Relaxed structures: Cmc21 Zn2PN3(100) on Pnma LaRhO3(110)

2 cells of Zn2PN3(100) on 1 of LaRhO3(110), with [010] along [001]; the film is strained by +1.4% and −1.0% in the plane and −0.1% along its normal. The learned potential PET-MAD placed the film on the substrate, for up to three pairs of terminations. DFT then relaxed up to 6 Å on each side of the interface, with the rest of the substrate held and the rest of the film rigid, and the same atoms of each slab alone.

The interface (20 La, 48 N, 60 O, 16 P, 20 Rh and 32 Zn atoms), relaxed in r2SCAN+rVV10:
196
Lattice="5.5137 0 0 0 9.7387 0 0 0 53.76" pbc="T T F"
O 1.539 5.68 6.687
Rh 0.21 6.913 6.683
O 0.368 8.795 6.852
La 5.509 3.323 7.072
O 4.051 1.091 7.292
O 1.341 1.518 7.279
O 3.324 3.775 7.332
La 2.811 8.91 7.47
O 4.046 6.736 7.572
Rh 0.072 0.422 8.309
Rh 2.7 5.397 8.284
O 1.062 4.32 8.965
La 2.741 2.343 9.161
O 2.105 7.171 9.264
O 1.748 0.129 9.493
O 5.099 2.085 9.479
O 4.41 8.938 9.521
La 5.365 6.788 9.752
O 3.853 4.762 9.928
Rh 0.015 3.713 10.634
Rh 2.739 8.556 10.635
O 1.68 2.713 11.324
La 0.083 0.633 11.505
O 0.537 5.375 11.681
O 3.834 7.25 11.787
O 1.078 8.216 11.786
O 3.294 0.352 11.892
La 2.84 5.094 12.067
O 4.436 3.012 12.246
Rh 2.757 2.023 12.944
Rh 0 6.893 12.944
O 1.078 1.034 13.642
La 2.674 8.691 13.82
O 2.22 3.695 13.995
O 4.436 5.569 14.102
O 1.679 6.535 14.101
O 4.977 8.41 14.207
La 5.431 3.414 14.382
O 3.834 1.332 14.561
Rh 0 0.343 15.259
Rh 2.757 5.212 15.259
O 1.679 9.093 15.957
La 0.083 7.011 16.135
O 0.537 2.014 16.31
O 3.834 3.889 16.417
O 1.078 4.855 16.415
O 3.294 6.73 16.522
La 2.84 1.734 16.697
O 4.436 9.39 16.876
Rh 0 3.532 17.574
Rh 2.757 8.401 17.574
O 1.078 7.412 18.272
La 2.674 5.33 18.45
O 2.22 0.334 18.625
O 4.436 2.209 18.732
O 1.679 3.175 18.73
O 4.977 5.05 18.837
La 5.431 0.053 19.012
O 3.834 7.71 19.191
Rh 2.757 1.852 19.888
Rh 0 6.721 19.888
O 1.679 5.732 20.586
La 0.083 3.65 20.765
O 0.537 8.392 20.94
O 3.834 0.529 21.047
O 1.078 1.495 21.045
O 3.294 3.369 21.152
La 2.84 8.112 21.327
O 4.436 6.03 21.505
Rh 0 0.172 22.203
Rh 2.757 5.041 22.203
O 1.078 4.052 22.901
La 2.674 1.97 23.08
O 2.22 6.712 23.255
O 4.436 8.587 23.361
O 1.679 9.553 23.36
O 4.982 1.675 23.476
La 5.43 6.436 23.64
O 3.842 4.356 23.802
Rh 0.007 3.367 24.497
Rh 2.751 8.24 24.53
O 1.667 2.384 25.192
La 0.069 0.264 25.408
O 0.539 5.029 25.537
O 3.867 6.952 25.684
O 1.073 7.867 25.668
O 3.243 0.032 25.823
La 2.864 4.827 25.938
O 4.45 2.67 26.1
Rh 2.728 1.752 26.827
Rh 0.038 6.537 26.838
O 1.127 0.759 27.524
O 1.824 6.258 27.75
La 2.605 8.483 27.797
O 2.178 3.473 27.879
La 5.484 2.87 28.126
O 4.455 5.191 28.098
O 5.195 8.071 28.105
O 3.801 1.013 28.403
Rh 2.59 5.045 29.134
Zn 5.214 9.472 29.451
Zn 4.823 6.752 29.638
Zn 3.626 1.649 30.252
N 0.822 5.719 30.343
N 3.679 8.293 30.271
N 0.229 1.327 30.397
N 3.62 3.647 30.442
Zn 5.471 4.08 30.88
N 2.624 0.661 31.659
P 1.097 1.429 31.743
P 2.946 8.679 31.66
P 1.323 6.284 31.817
N 1.472 7.923 31.814
N 1.416 3.119 31.905
P 2.91 3.893 31.907
N 2.749 5.517 32.059
N 3.776 8.399 33.036
N 0.378 0.978 33.111
N 3.788 3.347 33.139
N 0.353 5.876 33.064
Zn 0.226 8.733 33.218
Zn 3.934 1.35 33.277
Zn 3.992 6.432 33.317
Zn 0.158 3.91 33.44
Zn 2.95 8.75 34.847
Zn 1.205 1.417 34.871
Zn 2.972 3.884 34.902
Zn 1.208 6.324 34.868
N 3.152 0.996 35.081
N 1.03 3.419 35.097
N 3.164 5.879 35.07
N 0.997 8.303 35.06
N 5.481 0.653 36.419
P 3.959 1.4 36.42
N 4.191 3.103 36.421
P 0.214 3.826 36.42
N 5.481 5.523 36.419
P 3.959 6.27 36.42
N 4.191 7.972 36.421
P 0.214 8.695 36.42
N 3.162 1.002 37.761
N 1.015 3.423 37.759
N 3.162 5.871 37.761
N 1.015 8.292 37.759
Zn 1.216 1.437 37.949
Zn 1.216 6.306 37.949
Zn 2.965 3.875 37.955
Zn 2.965 8.744 37.955
Zn 3.974 1.436 39.538
Zn 0.207 3.878 39.533
Zn 3.974 6.305 39.538
Zn 0.207 8.748 39.533
N 0.407 1.004 39.726
N 3.771 3.423 39.73
N 0.407 5.873 39.726
N 3.771 8.292 39.73
N 2.724 0.653 41.068
P 1.202 1.4 41.069
N 1.434 3.103 41.07
P 2.971 3.826 41.069
N 2.724 5.523 41.068
P 1.202 6.27 41.069
N 1.434 7.972 41.07
P 2.971 8.695 41.069
N 0.406 1.002 42.41
N 3.772 3.423 42.408
N 0.406 5.871 42.41
N 3.772 8.292 42.408
Zn 3.971 1.434 42.61
Zn 0.201 3.878 42.614
Zn 3.971 6.303 42.61
Zn 0.201 8.748 42.614
Zn 1.221 1.448 44.16
Zn 2.956 3.879 44.159
Zn 1.221 6.317 44.16
Zn 2.956 8.748 44.159
N 3.174 1 44.382
N 1.001 3.438 44.383
N 3.174 5.869 44.382
N 1.001 8.307 44.383
N 5.492 0.661 45.739
N 4.198 3.094 45.741
N 5.492 5.53 45.739
N 4.198 7.963 45.741
P 3.952 1.389 45.758
P 0.223 3.825 45.759
P 3.952 6.259 45.758
P 0.223 8.695 45.759
Zn 1.316 1.532 47.014
Zn 2.855 3.967 47.012
Zn 1.316 6.401 47.014
Zn 2.855 8.836 47.012
N 3.172 0.993 47.102
N 0.999 3.427 47.106
N 3.172 5.862 47.102
N 0.999 8.297 47.106

The strained slab of Cmc21 Zn2PN3(100) alone (48 N, 16 P and 32 Zn atoms), relaxed in r2SCAN+rVV10:
96
Lattice="5.5137 0 0 0 9.7387 0 0 0 30.24" pbc="T T F"
N 0.444 1.352 6.758
Zn 4.094 1.885 6.839
N 3.79 3.787 6.758
Zn 0.14 4.32 6.839
N 0.443 6.222 6.758
Zn 4.093 6.755 6.838
N 3.79 8.657 6.758
Zn 0.14 9.189 6.839
N 2.761 1.011 8.125
P 1.228 1.746 8.1
N 1.472 3.446 8.126
P 3.006 4.181 8.1
N 2.761 5.881 8.125
P 1.228 6.616 8.1
N 1.472 8.315 8.126
P 3.006 9.051 8.099
N 0.452 1.359 9.483
N 3.783 3.794 9.482
N 0.452 6.228 9.483
N 3.783 8.663 9.482
Zn 4.011 1.806 9.697
Zn 0.223 4.239 9.697
Zn 4.011 6.675 9.697
Zn 0.223 9.109 9.697
Zn 1.25 1.8 11.254
Zn 2.986 4.24 11.252
Zn 1.25 6.669 11.254
Zn 2.986 9.11 11.252
N 3.195 1.359 11.452
N 1.042 3.788 11.45
N 3.195 6.229 11.452
N 1.042 8.657 11.45
N 0.002 1.014 12.795
P 3.994 1.761 12.795
N 4.226 3.463 12.796
P 0.249 4.186 12.795
N 0.002 5.883 12.795
P 3.994 6.63 12.795
N 4.226 8.333 12.796
P 0.249 9.056 12.795
N 3.197 1.362 14.136
N 1.049 3.784 14.134
N 3.197 6.232 14.136
N 1.049 8.653 14.134
Zn 1.251 1.798 14.324
Zn 2.999 4.236 14.33
Zn 1.251 6.667 14.324
Zn 2.999 9.105 14.33
Zn 4.008 1.797 15.913
Zn 0.241 4.239 15.909
Zn 4.008 6.666 15.913
Zn 0.241 9.108 15.909
N 0.441 1.364 16.101
N 3.806 3.783 16.106
N 0.441 6.234 16.101
N 3.806 8.653 16.106
N 2.758 1.014 17.443
P 1.237 1.761 17.444
N 1.469 3.463 17.445
P 3.006 4.186 17.444
N 2.758 5.883 17.443
P 1.237 6.63 17.444
N 1.469 8.333 17.445
P 3.006 9.056 17.444
N 0.44 1.362 18.785
N 3.806 3.784 18.783
N 0.44 6.232 18.785
N 3.806 8.653 18.783
Zn 4.005 1.795 18.985
Zn 0.236 4.239 18.989
Zn 4.005 6.664 18.985
Zn 0.236 9.109 18.989
Zn 1.256 1.808 20.535
Zn 2.991 4.24 20.534
Zn 1.256 6.678 20.535
Zn 2.991 9.109 20.534
N 3.208 1.361 20.757
N 1.036 3.798 20.758
N 3.208 6.23 20.757
N 1.036 8.668 20.758
N 0.013 1.022 22.115
P 3.987 1.75 22.133
N 4.232 3.455 22.116
P 0.258 4.186 22.135
N 0.013 5.891 22.115
P 3.987 6.62 22.133
N 4.232 8.324 22.116
P 0.258 9.056 22.135
Zn 1.351 1.893 23.39
Zn 2.89 4.328 23.387
Zn 1.351 6.762 23.39
Zn 2.89 9.197 23.387
N 3.207 1.353 23.477
N 1.034 3.788 23.481
N 3.207 6.223 23.477
N 1.034 8.658 23.481
